Relaxed structures from a DFT study of the reaction N-H* + N-AlMeCl* → (N)2AlCl* + CH4 (later ligand exchange; following N-H* + AlMe2Cl → N-AlMeCl* + CH4; the grafted Al is bonded to one N and one NH2 of the surface) on AlN(10-10), with one NH2 on each top Al and one H on each top N

They can include metastable forms and reference structures, such as a clean host or a free molecule. Learned potentials proposed many of the starting structures, and made any amorphous part.

A slab (Al49CClH38N60), relaxed in r2SCAN+rVV10 with the first 72 atoms held:
149
Lattice="10.556 0 0 -4.6852 8.7729 0 0 0 27.5" pbc="T T F"
H 1.182 0.505 6
H 3.919 1.971 6
H 6.657 3.428 6
H -1.161 4.895 6
H 1.577 6.352 6
H 4.315 7.818 6
H 2.739 0.37 6.476
H 5.476 1.83 6.475
H 8.215 3.294 6.476
H 0.396 4.754 6.476
H 3.135 6.218 6.476
H 5.872 7.679 6.476
N 1.778 0.233 6.77
N 4.515 1.695 6.77
N 7.253 3.156 6.771
N -0.566 4.62 6.77
N 2.173 6.081 6.771
N 4.91 7.544 6.77
H 8.093 1.277 7.665
H 0.274 2.738 7.665
H 3.012 4.201 7.665
H 5.75 5.662 7.665
H -2.068 7.125 7.665
H 0.67 8.586 7.665
Al 1.391 0.721 8.49
Al 4.128 2.183 8.49
Al 6.866 3.645 8.49
Al -0.952 5.107 8.49
Al 1.786 6.569 8.49
Al 4.524 8.031 8.49
N 8.298 0.921 8.607
N 0.48 2.384 8.607
N 3.218 3.846 8.607
N 5.956 5.308 8.607
N -1.863 6.77 8.607
N 0.875 8.232 8.607
N 3.023 0.95 9.423
N 5.761 2.412 9.423
N -2.057 3.875 9.423
N 0.681 5.337 9.423
N 3.418 6.799 9.423
N -4.4 8.261 9.423
Al 6.633 0.752 9.457
Al 9.371 2.214 9.457
Al 1.553 3.676 9.457
Al 4.29 5.138 9.457
Al 7.028 6.6 9.457
Al -0.79 8.062 9.457
Al 0.003 0.001 11.213
N 6.924 0.212 11.232
Al 2.741 1.463 11.213
N -0.894 1.674 11.232
Al 5.479 2.925 11.213
N 1.843 3.136 11.232
Al -2.339 4.387 11.213
N 4.581 4.598 11.232
Al 0.398 5.849 11.213
N -3.237 6.06 11.232
Al 3.136 7.311 11.213
N -0.499 7.522 11.232
Al 5.278 0.001 12.131
N 1.648 0.213 12.116
Al 8.016 1.463 12.131
N 4.386 1.676 12.116
Al 0.198 2.925 12.131
N 7.124 3.138 12.116
Al 2.936 4.387 12.131
N -0.694 4.6 12.116
Al 5.673 5.849 12.131
N 2.043 6.062 12.116
Al -2.145 7.311 12.131
N 4.781 7.524 12.116
Al 1.373 0.735 13.905
N 8.296 0.943 13.919
Al 4.11 2.193 13.91
N 0.476 2.408 13.917
Al 6.841 3.656 13.908
N 3.215 3.867 13.92
Al -0.972 5.117 13.909
N 5.95 5.331 13.917
Al 1.765 6.58 13.904
N -1.867 6.79 13.919
Al 4.503 8.041 13.907
N 0.871 8.255 13.919
Al 6.648 0.737 14.813
N 3.015 0.944 14.809
Al -1.168 2.198 14.818
N 5.753 2.408 14.816
Al 1.57 3.652 14.82
N 8.487 3.867 14.805
Al 4.309 5.113 14.822
N 0.679 5.33 14.809
Al 7.041 6.578 14.82
N 3.408 6.787 14.806
Al -0.778 8.043 14.813
N -4.402 8.255 14.798
Al -0.004 0.034 16.567
N 6.926 0.213 16.601
Al 2.76 1.493 16.597
N -0.879 1.688 16.604
Al 5.442 2.922 16.612
N 1.843 3.135 16.609
Al 8.188 4.405 16.581
N 4.591 4.601 16.612
Al 0.388 5.866 16.586
N 7.306 6.059 16.61
Al 3.121 7.329 16.581
N -0.497 7.521 16.603
N 1.665 0.193 17.425
N 7.13 3.108 17.44
N -0.702 4.592 17.411
N 4.787 7.531 17.399
Al 5.266 0.028 17.459
Al 8.047 1.433 17.533
N 4.375 1.679 17.497
Al 0.205 2.939 17.541
Al 2.971 4.329 17.531
Al 5.66 5.861 17.544
N 2.065 6.021 17.462
Al -2.134 7.275 17.533
H 4.549 7.885 18.338
H 1.508 0.469 18.396
H 6.982 3.357 18.423
H -0.871 4.983 18.35
H 1.896 6.349 18.417
N 8.402 0.853 19.232
N -1.859 6.679 19.24
N 0.442 2.744 19.33
N 3.326 3.686 19.26
N 5.709 5.609 19.334
N 0.653 8.641 19.302
Al 4.209 1.824 19.437
H 9.337 1.122 19.528
H -2.652 6.126 19.561
H 3.925 4.367 19.731
H 0.167 7.866 19.737
H 0.982 2.064 19.843
H 2.444 3.635 19.77
H 1.559 8.707 19.752
H 5.97 4.798 19.88
H 7.793 1.175 19.977
H -0.26 3.113 19.958
H 5.638 6.403 19.956
H -1.668 7.326 19.994
H 2.061 0.421 20.369
Cl 5.918 2.615 20.645
C 2.9 1.033 20.717
H 3.468 0.384 21.393
H 2.473 1.816 21.354

A slab (Al49CClH38N60), relaxed in r2SCAN+rVV10 with the first 72 atoms held:
149
Lattice="10.556 0 0 -4.6852 8.7729 0 0 0 27.5" pbc="T T F"
H 1.182 0.505 6
H 3.919 1.971 6
H 6.657 3.428 6
H -1.161 4.895 6
H 1.577 6.352 6
H 4.315 7.818 6
H 2.739 0.37 6.476
H 5.476 1.83 6.475
H 8.215 3.294 6.476
H 0.396 4.754 6.476
H 3.135 6.218 6.476
H 5.872 7.679 6.476
N 1.778 0.233 6.77
N 4.515 1.695 6.77
N 7.253 3.156 6.771
N -0.566 4.62 6.77
N 2.173 6.081 6.771
N 4.91 7.544 6.77
H 8.093 1.277 7.665
H 0.274 2.738 7.665
H 3.012 4.201 7.665
H 5.75 5.662 7.665
H -2.068 7.125 7.665
H 0.67 8.586 7.665
Al 1.391 0.721 8.49
Al 4.128 2.183 8.49
Al 6.866 3.645 8.49
Al -0.952 5.107 8.49
Al 1.786 6.569 8.49
Al 4.524 8.031 8.49
N 8.298 0.921 8.607
N 0.48 2.384 8.607
N 3.218 3.846 8.607
N 5.956 5.308 8.607
N -1.863 6.77 8.607
N 0.875 8.232 8.607
N 3.023 0.95 9.423
N 5.761 2.412 9.423
N -2.057 3.875 9.423
N 0.681 5.337 9.423
N 3.418 6.799 9.423
N -4.4 8.261 9.423
Al 6.633 0.752 9.457
Al 9.371 2.214 9.457
Al 1.553 3.676 9.457
Al 4.29 5.138 9.457
Al 7.028 6.6 9.457
Al -0.79 8.062 9.457
Al 0.003 0.001 11.213
N 6.924 0.212 11.232
Al 2.741 1.463 11.213
N -0.894 1.674 11.232
Al 5.479 2.925 11.213
N 1.843 3.136 11.232
Al -2.339 4.387 11.213
N 4.581 4.598 11.232
Al 0.398 5.849 11.213
N -3.237 6.06 11.232
Al 3.136 7.311 11.213
N -0.499 7.522 11.232
Al 5.278 0.001 12.131
N 1.648 0.213 12.116
Al 8.016 1.463 12.131
N 4.386 1.676 12.116
Al 0.198 2.925 12.131
N 7.124 3.138 12.116
Al 2.936 4.387 12.131
N -0.694 4.6 12.116
Al 5.673 5.849 12.131
N 2.043 6.062 12.116
Al -2.145 7.311 12.131
N 4.781 7.524 12.116
Al 1.372 0.731 13.907
N 8.291 0.944 13.917
Al 4.109 2.194 13.904
N 0.475 2.404 13.919
Al 6.847 3.655 13.909
N 3.213 3.868 13.918
Al -0.969 5.121 13.908
N 5.953 5.329 13.919
Al 1.765 6.578 13.909
N -1.867 6.793 13.917
Al 4.5 8.042 13.905
N 0.871 8.252 13.92
Al 6.65 0.727 14.82
N 3.023 0.943 14.806
Al 9.381 2.194 14.817
N 5.751 2.401 14.809
Al 1.563 3.658 14.813
N -2.061 3.871 14.805
Al 4.307 5.12 14.813
N 0.673 5.332 14.815
Al -3.51 6.58 14.82
N 3.412 6.793 14.809
Al -0.773 8.036 14.822
N 6.147 8.251 14.798
Al 10.532 0.023 16.567
N 6.927 0.212 16.609
Al 2.732 1.482 16.581
N 9.644 1.67 16.603
Al 5.468 2.94 16.586
N 1.845 3.136 16.6
Al -2.341 4.419 16.581
N 4.584 4.596 16.603
Al 0.418 5.876 16.612
N -3.226 6.071 16.61
Al 3.098 7.31 16.597
N -0.504 7.517 16.612
N 1.638 0.21 17.398
N 7.134 3.137 17.412
N -0.675 4.576 17.439
N 4.787 7.498 17.424
Al 8.003 1.463 17.54
N 4.407 1.633 17.462
Al 0.208 2.882 17.532
Al 2.921 4.412 17.459
Al 5.698 5.821 17.533
N 2.045 6.071 17.497
Al -2.146 7.328 17.544
Al 0.623 8.712 17.531
H 1.476 0.605 18.337
H 4.227 1.955 18.416
H 6.903 3.492 18.352
H -0.798 4.836 18.423
H 4.646 7.786 18.394
N 0.494 2.262 19.23
N 6.036 5.263 19.242
N 8.044 1.151 19.327
N 3.013 4.266 19.302
N -1.963 7.146 19.335
N 0.953 8.055 19.26
Al 2.015 6.286 19.438
H -0.25 1.635 19.525
H 6.939 5.607 19.564
H 3.929 4.239 19.734
H 0.047 7.926 19.718
H 8.266 0.312 19.838
H 2.457 3.548 19.754
H 1.472 8.758 19.785
H -1.444 6.471 19.88
H 8.132 1.932 19.964
H 0.567 2.946 19.976
H 5.392 5.473 19.993
H -2.59 7.642 19.954
H 4.371 7.298 20.375
Cl 0.406 5.304 20.646
C 3.396 6.937 20.721
H 3.62 6.102 21.395
H 2.98 7.724 21.36

A slab (Al49CClH38N60), relaxed in r2SCAN+rVV10 with the first 72 atoms held:
149
Lattice="10.556 0 0 -4.6852 8.7729 0 0 0 27.5" pbc="T T F"
H 1.182 0.505 6
H 3.919 1.971 6
H 6.657 3.428 6
H -1.161 4.895 6
H 1.577 6.352 6
H 4.315 7.818 6
H 2.739 0.37 6.476
H 5.476 1.83 6.475
H 8.215 3.294 6.476
H 0.396 4.754 6.476
H 3.135 6.218 6.476
H 5.872 7.679 6.476
N 1.778 0.233 6.77
N 4.515 1.695 6.77
N 7.253 3.156 6.771
N -0.566 4.62 6.77
N 2.173 6.081 6.771
N 4.91 7.544 6.77
H 8.093 1.277 7.665
H 0.274 2.738 7.665
H 3.012 4.201 7.665
H 5.75 5.662 7.665
H -2.068 7.125 7.665
H 0.67 8.586 7.665
Al 1.391 0.721 8.49
Al 4.128 2.183 8.49
Al 6.866 3.645 8.49
Al -0.952 5.107 8.49
Al 1.786 6.569 8.49
Al 4.524 8.031 8.49
N 8.298 0.921 8.607
N 0.48 2.384 8.607
N 3.218 3.846 8.607
N 5.956 5.308 8.607
N -1.863 6.77 8.607
N 0.875 8.232 8.607
N 3.023 0.95 9.423
N 5.761 2.412 9.423
N -2.057 3.875 9.423
N 0.681 5.337 9.423
N 3.418 6.799 9.423
N -4.4 8.261 9.423
Al 6.633 0.752 9.457
Al 9.371 2.214 9.457
Al 1.553 3.676 9.457
Al 4.29 5.138 9.457
Al 7.028 6.6 9.457
Al -0.79 8.062 9.457
Al 0.003 0.001 11.213
N 6.924 0.212 11.232
Al 2.741 1.463 11.213
N -0.894 1.674 11.232
Al 5.479 2.925 11.213
N 1.843 3.136 11.232
Al -2.339 4.387 11.213
N 4.581 4.598 11.232
Al 0.398 5.849 11.213
N -3.237 6.06 11.232
Al 3.136 7.311 11.213
N -0.499 7.522 11.232
Al 5.278 0.001 12.131
N 1.648 0.213 12.116
Al 8.016 1.463 12.131
N 4.386 1.676 12.116
Al 0.198 2.925 12.131
N 7.124 3.138 12.116
Al 2.936 4.387 12.131
N -0.694 4.6 12.116
Al 5.673 5.849 12.131
N 2.043 6.062 12.116
Al -2.145 7.311 12.131
N 4.781 7.524 12.116
Al 1.368 0.731 13.905
N 8.294 0.942 13.916
Al 4.108 2.193 13.901
N 0.477 2.407 13.921
Al 6.846 3.657 13.903
N 3.213 3.869 13.92
Al -0.966 5.122 13.908
N 5.95 5.331 13.921
Al 1.767 6.58 13.912
N -1.865 6.792 13.916
Al 4.497 8.039 13.91
N 0.873 8.253 13.92
Al 6.655 0.726 14.819
N 3.019 0.941 14.797
Al 9.383 2.193 14.815
N 5.755 2.401 14.795
Al 1.568 3.659 14.822
N -2.058 3.87 14.794
Al 4.301 5.122 14.822
N 0.678 5.334 14.824
Al -3.511 6.585 14.816
N 3.404 6.793 14.828
Al -0.773 8.036 14.817
N 6.142 8.252 14.799
Al 10.535 0.021 16.575
N 6.936 0.205 16.615
Al 2.723 1.492 16.568
N 9.643 1.672 16.604
Al 5.454 2.955 16.562
N 1.841 3.151 16.612
Al -2.347 4.419 16.562
N 4.575 4.612 16.609
Al 0.427 5.862 16.619
N -3.215 6.075 16.603
Al 3.106 7.297 16.628
N -0.484 7.51 16.609
N 1.652 0.198 17.388
N 4.398 1.648 17.41
N 7.12 3.145 17.382
N -0.684 4.567 17.434
N 4.796 7.499 17.44
Al 8.002 1.483 17.536
Al 0.211 2.875 17.535
Al 5.709 5.821 17.533
Al -2.13 7.326 17.533
Al 0.601 8.768 17.482
Al 2.944 4.382 17.55
N 2.039 6.06 17.584
H 1.429 0.607 18.312
H 4.163 2.03 18.34
H 6.888 3.512 18.318
H -0.848 4.836 18.406
H 4.66 7.749 18.425
N 0.525 2.227 19.203
N 3.361 3.762 19.221
N 6.115 5.252 19.227
N 8.021 1.276 19.341
N -1.861 7.142 19.328
N 0.923 8.255 19.268
Al 1.752 6.522 19.413
H 4.299 3.97 19.549
H 7.029 5.579 19.528
H 6.23 0.196 19.67
H -0.257 1.963 19.787
H 1.298 2.521 19.779
H -1.359 6.429 19.835
H 0.028 8.238 19.76
H 8.404 0.527 19.9
H 7.917 2.094 19.927
H 2.751 3.848 20.02
H 5.477 5.5 19.973
H -2.555 7.53 19.955
H -0.044 4.688 20.263
C 0.685 5.407 20.644
Cl 3.571 6.991 20.563
H 1.358 4.824 21.282
H 0.162 6.081 21.334

A slab (Al49CClH38N60), relaxed in r2SCAN+rVV10 with the first 72 atoms held:
149
Lattice="10.556 0 0 -4.6852 8.7729 0 0 0 27.5" pbc="T T F"
H 1.182 0.505 6
H 3.92 1.971 6
H 6.657 3.428 6
H -1.161 4.895 6
H 1.577 6.352 6
H 4.315 7.818 6
H 2.739 0.37 6.476
H 5.476 1.83 6.475
H 8.215 3.294 6.476
H 0.396 4.754 6.476
H 3.135 6.218 6.476
H 5.872 7.679 6.476
N 1.778 0.233 6.77
N 4.515 1.695 6.77
N 7.253 3.156 6.77
N -0.566 4.62 6.77
N 2.173 6.081 6.771
N 4.91 7.544 6.77
H 8.093 1.277 7.665
H 0.274 2.738 7.665
H 3.012 4.201 7.665
H 5.75 5.662 7.665
H -2.068 7.125 7.665
H 0.67 8.586 7.665
Al 1.391 0.721 8.49
Al 4.128 2.183 8.49
Al 6.866 3.645 8.49
Al -0.952 5.107 8.49
Al 1.786 6.569 8.49
Al 4.524 8.031 8.49
N 8.298 0.921 8.608
N 0.48 2.384 8.607
N 3.218 3.846 8.607
N 5.956 5.308 8.607
N -1.863 6.77 8.607
N 0.875 8.232 8.607
N 3.023 0.95 9.423
N 5.761 2.412 9.423
N -2.057 3.875 9.423
N 0.681 5.337 9.423
N 3.418 6.799 9.423
N -4.4 8.261 9.423
Al 6.633 0.752 9.457
Al 9.371 2.214 9.457
Al 1.553 3.676 9.457
Al 4.29 5.138 9.457
Al 7.028 6.6 9.457
Al -0.79 8.062 9.457
Al 0.003 0.001 11.213
N 6.924 0.212 11.232
Al 2.741 1.463 11.213
N -0.894 1.674 11.232
Al 5.479 2.925 11.213
N 1.844 3.136 11.232
Al -2.339 4.387 11.213
N 4.581 4.598 11.232
Al 0.398 5.849 11.213
N -3.237 6.06 11.232
Al 3.136 7.311 11.213
N -0.499 7.522 11.232
Al 5.278 0.001 12.131
N 1.648 0.214 12.116
Al 8.016 1.463 12.131
N 4.386 1.676 12.116
Al 0.198 2.925 12.131
N 7.124 3.138 12.116
Al 2.936 4.387 12.131
N -0.694 4.6 12.116
Al 5.673 5.849 12.131
N 2.043 6.062 12.116
Al -2.145 7.311 12.131
N 4.781 7.524 12.116
Al 1.369 0.731 13.904
N 8.293 0.942 13.916
Al 4.108 2.193 13.902
N 0.476 2.407 13.922
Al 6.848 3.658 13.905
N 3.213 3.868 13.92
Al -0.965 5.121 13.911
N 5.951 5.33 13.921
Al 1.765 6.578 13.911
N -1.866 6.791 13.917
Al 4.497 8.039 13.907
N 0.872 8.252 13.92
Al 6.652 0.727 14.816
N 3.02 0.941 14.795
Al 9.381 2.194 14.817
N 5.756 2.403 14.797
Al 1.566 3.661 14.824
N -2.059 3.872 14.802
Al 4.303 5.12 14.821
N 0.677 5.336 14.828
Al -3.51 6.581 14.819
N 3.406 6.791 14.82
Al -0.774 8.034 14.819
N 6.143 8.25 14.793
Al 10.538 0.025 16.563
N 6.93 0.201 16.609
Al 2.724 1.493 16.566
N 9.638 1.669 16.603
Al 5.459 2.953 16.567
N 1.841 3.152 16.613
Al -2.343 4.418 16.577
N 4.579 4.611 16.61
Al 0.426 5.862 16.63
N -3.219 6.073 16.609
Al 3.104 7.298 16.611
N -0.491 7.508 16.611
N 1.648 0.204 17.379
N 4.4 1.646 17.409
N 7.124 3.138 17.399
N -0.681 4.566 17.444
N 4.792 7.503 17.427
Al 7.997 1.469 17.533
Al 0.209 2.873 17.536
Al 2.946 4.382 17.547
Al 5.704 5.824 17.533
Al -2.139 7.333 17.538
Al 0.596 8.763 17.482
N 2.05 6.064 17.576
H 1.429 0.624 18.303
H 4.158 2.033 18.335
H 6.896 3.508 18.334
H -0.805 4.821 18.429
H 4.667 7.789 18.4
N 0.479 2.155 19.191
N 3.363 3.775 19.215
N 6.092 5.286 19.239
N 7.996 1.196 19.337
N -1.916 7.173 19.337
N 0.876 8.218 19.266
Al 1.886 6.581 19.404
H -0.371 1.823 19.633
H 4.294 3.936 19.576
H 6.976 5.668 19.564
H 6.083 0.185 19.741
H -0.054 8.101 19.685
H 8.358 0.423 19.875
H 7.968 2.006 19.943
H 1.005 2.651 19.895
H -1.441 6.461 19.875
H -2.565 7.653 19.946
H 2.727 3.725 19.997
H 5.429 5.438 19.986
H 4.346 7.298 20.304
Cl 0.541 5.263 20.54
C 3.385 6.905 20.646
H 3.61 5.97 21.17
H 3.019 7.595 21.416

A slab (Al49ClH34N60), relaxed in r2SCAN+rVV10 with the first 72 atoms held:
144
Lattice="10.556 0 0 -4.6852 8.7729 0 0 0 30" pbc="T T F"
H 1.182 0.505 6
H 3.92 1.971 6
H 6.657 3.428 6
H -1.161 4.895 6
H 1.577 6.352 6
H 4.315 7.818 6
H 2.739 0.37 6.476
H 5.476 1.83 6.475
H 8.215 3.294 6.476
H 0.396 4.754 6.476
H 3.135 6.218 6.476
H 5.872 7.679 6.476
N 1.778 0.233 6.77
N 4.515 1.695 6.77
N 7.253 3.156 6.77
N -0.566 4.62 6.77
N 2.173 6.081 6.771
N 4.91 7.544 6.77
H 8.093 1.277 7.665
H 0.274 2.738 7.665
H 3.012 4.201 7.665
H 5.75 5.662 7.665
H -2.068 7.125 7.665
H 0.67 8.586 7.665
Al 1.391 0.721 8.49
Al 4.128 2.183 8.49
Al 6.866 3.645 8.49
Al -0.952 5.107 8.49
Al 1.786 6.569 8.49
Al 4.524 8.031 8.49
N 8.298 0.921 8.608
N 0.48 2.384 8.607
N 3.218 3.846 8.607
N 5.956 5.308 8.607
N -1.863 6.77 8.607
N 0.875 8.232 8.607
N 3.023 0.95 9.423
N 5.761 2.412 9.423
N -2.057 3.875 9.423
N 0.681 5.337 9.423
N 3.418 6.799 9.423
N -4.4 8.261 9.423
Al 6.633 0.752 9.457
Al 9.371 2.214 9.457
Al 1.553 3.676 9.457
Al 4.29 5.138 9.457
Al 7.028 6.6 9.457
Al -0.79 8.062 9.457
Al 0.003 0.001 11.213
N 6.924 0.212 11.232
Al 2.741 1.463 11.213
N -0.894 1.674 11.232
Al 5.479 2.925 11.213
N 1.844 3.136 11.232
Al -2.339 4.387 11.213
N 4.581 4.598 11.232
Al 0.398 5.849 11.213
N -3.237 6.06 11.232
Al 3.136 7.311 11.213
N -0.499 7.522 11.232
Al 5.278 0.001 12.131
N 1.648 0.214 12.116
Al 8.016 1.463 12.131
N 4.386 1.676 12.116
Al 0.198 2.925 12.131
N 7.124 3.138 12.116
Al 2.936 4.387 12.131
N -0.694 4.6 12.116
Al 5.673 5.849 12.131
N 2.043 6.062 12.116
Al -2.145 7.311 12.131
N 4.781 7.524 12.116
Al 1.364 0.727 13.908
N 8.302 0.939 13.914
Al 4.105 2.198 13.905
N 0.482 2.403 13.918
Al 6.836 3.659 13.899
N 3.222 3.874 13.922
Al -0.973 5.113 13.897
N 5.947 5.339 13.934
Al 1.77 6.585 13.905
N -1.864 6.789 13.916
Al 4.497 8.031 13.928
N 0.879 8.262 13.909
Al 6.662 0.735 14.81
N 3.008 0.946 14.803
Al -1.16 2.184 14.814
N 5.749 2.41 14.807
Al 1.58 3.649 14.822
N 8.486 3.855 14.778
Al 4.295 5.133 14.843
N 0.684 5.319 14.772
Al -3.499 6.582 14.837
Al -0.772 8.053 14.792
N 6.151 8.245 14.823
N 3.387 6.796 14.859
Al 8.194 4.4 16.542
Al 0.391 5.846 16.53
N 6.954 0.23 16.599
Al 2.716 1.477 16.586
N -0.865 1.651 16.599
Al 5.435 2.982 16.572
N 1.862 3.149 16.618
N 4.56 4.647 16.645
N -3.196 6.078 16.636
N -0.442 7.547 16.551
Al -4.679 8.762 16.611
Al 3.054 7.288 16.68
N -0.693 4.523 17.331
Al 5.305 0.057 17.44
N 4.385 1.674 17.413
N 7.113 3.122 17.401
N 1.694 0.142 17.48
Al 8.054 1.475 17.51
Al 0.223 2.897 17.526
N 4.763 7.496 17.474
Al 2.902 4.426 17.614
Al 5.718 5.851 17.562
N 1.891 6.076 17.642
Al -2.005 7.263 17.592
H 4.153 2.054 18.345
H 6.942 3.494 18.344
H -0.897 4.944 18.254
H 1.475 0.541 18.404
H 4.615 7.808 18.438
N -1.081 6.687 19.086
N 0.612 2.414 19.244
N 3.442 3.788 19.249
Al 0.798 6.595 19.224
N 1.118 8.452 19.24
N 8.343 1.084 19.283
N 6.173 5.402 19.277
H 2.086 8.765 19.424
H 4.42 3.949 19.468
H 9.315 1.006 19.567
H 1.563 2.587 19.553
H 7.129 5.551 19.579
H 5.195 0.096 19.938
H 7.897 1.656 19.991
H 0.007 2.68 20.009
H -1.499 6.577 20.005
H 2.92 4.066 20.071
H 5.573 5.593 20.069
Cl 1.334 5.668 21.082

A slab (Al49ClH34N60), relaxed in r2SCAN+rVV10 with the first 72 atoms held:
144
Lattice="10.556 0 0 -4.6852 8.7729 0 0 0 30" pbc="T T F"
H 1.182 0.505 6
H 3.92 1.971 6
H 6.657 3.428 6
H -1.161 4.895 6
H 1.577 6.352 6
H 4.315 7.818 6
H 2.739 0.37 6.476
H 5.476 1.83 6.475
H 8.215 3.294 6.476
H 0.396 4.754 6.476
H 3.135 6.218 6.476
H 5.872 7.679 6.476
N 1.778 0.233 6.77
N 4.515 1.695 6.77
N 7.253 3.156 6.77
N -0.566 4.62 6.77
N 2.173 6.081 6.771
N 4.91 7.544 6.77
H 8.093 1.277 7.665
H 0.274 2.738 7.665
H 3.012 4.201 7.665
H 5.75 5.662 7.665
H -2.068 7.125 7.665
H 0.67 8.586 7.665
Al 1.391 0.721 8.49
Al 4.128 2.183 8.49
Al 6.866 3.645 8.49
Al -0.952 5.107 8.49
Al 1.786 6.569 8.49
Al 4.524 8.031 8.49
N 8.298 0.921 8.608
N 0.48 2.384 8.607
N 3.218 3.846 8.607
N 5.956 5.308 8.607
N -1.863 6.77 8.607
N 0.875 8.232 8.607
N 3.023 0.95 9.423
N 5.761 2.412 9.423
N -2.057 3.875 9.423
N 0.681 5.337 9.423
N 3.418 6.799 9.423
N -4.4 8.261 9.423
Al 6.633 0.752 9.457
Al 9.371 2.214 9.457
Al 1.553 3.676 9.457
Al 4.29 5.138 9.457
Al 7.028 6.6 9.457
Al -0.79 8.062 9.457
Al 0.003 0.001 11.213
N 6.924 0.212 11.232
Al 2.741 1.463 11.213
N -0.894 1.674 11.232
Al 5.479 2.925 11.213
N 1.844 3.136 11.232
Al -2.339 4.387 11.213
N 4.581 4.598 11.232
Al 0.398 5.849 11.213
N -3.237 6.06 11.232
Al 3.136 7.311 11.213
N -0.499 7.522 11.232
Al 5.278 0.001 12.131
N 1.648 0.214 12.116
Al 8.016 1.463 12.131
N 4.386 1.676 12.116
Al 0.198 2.925 12.131
N 7.124 3.138 12.116
Al 2.936 4.387 12.131
N -0.694 4.6 12.116
Al 5.673 5.849 12.131
N 2.043 6.062 12.116
Al -2.145 7.311 12.131
N 4.781 7.524 12.116
Al 1.373 0.732 13.911
N 8.293 0.948 13.921
Al 4.11 2.198 13.905
N 0.483 2.407 13.926
Al 6.842 3.654 13.911
N 3.218 3.871 13.92
Al -0.982 5.118 13.896
N 5.955 5.329 13.921
Al 1.765 6.575 13.905
N -1.869 6.797 13.92
Al 4.501 8.044 13.901
N 0.873 8.253 13.922
Al 6.648 0.732 14.824
N 3.025 0.952 14.812
Al -1.169 2.2 14.818
N 5.748 2.4 14.818
Al 1.58 3.657 14.832
N -2.067 3.872 14.806
Al 4.311 5.118 14.824
N 0.66 5.316 14.777
Al -3.513 6.581 14.826
N 3.416 6.794 14.796
Al -0.776 8.048 14.818
N 6.143 8.251 14.798
Al 0.366 5.867 16.536
Al 10.529 0.021 16.565
N 6.933 0.229 16.618
Al 2.746 1.486 16.594
N -0.889 1.684 16.607
Al 5.467 2.929 16.602
N 1.891 3.154 16.638
Al 8.195 4.417 16.583
N 4.597 4.591 16.613
N -3.227 6.08 16.621
Al 3.09 7.321 16.571
N -0.511 7.525 16.606
N 1.627 0.224 17.385
N 7.131 3.123 17.428
N -0.688 4.572 17.428
N 1.971 6.09 17.368
N 4.771 7.496 17.429
Al 8.038 1.478 17.53
N 4.424 1.601 17.506
Al 0.238 2.896 17.54
Al 2.951 4.476 17.531
Al -2.151 7.354 17.54
Al 5.694 5.818 17.566
Al 0.642 8.668 17.557
H 1.429 0.614 18.321
H 6.918 3.552 18.347
H -0.828 4.851 18.405
H 4.606 7.774 18.398
H 4.234 1.933 18.456
N 0.631 2.34 19.241
N 6.135 5.259 19.242
N 8.236 1.075 19.318
N 3.042 4.81 19.325
Al 1.785 6.128 19.253
N -1.873 7.318 19.324
N 1.264 8.028 19.289
H 2.083 8.636 19.507
H 1.385 2.885 19.649
H 9.132 0.76 19.67
H 6.922 5.709 19.694
H -0.112 2.377 19.927
H 5.376 5.156 19.902
H -1.373 6.657 19.9
H -2.504 7.84 19.918
H 7.912 1.776 19.976
H 0.575 8.158 20.027
H 3.28 4.266 20.141
Cl 0.311 5.435 20.742
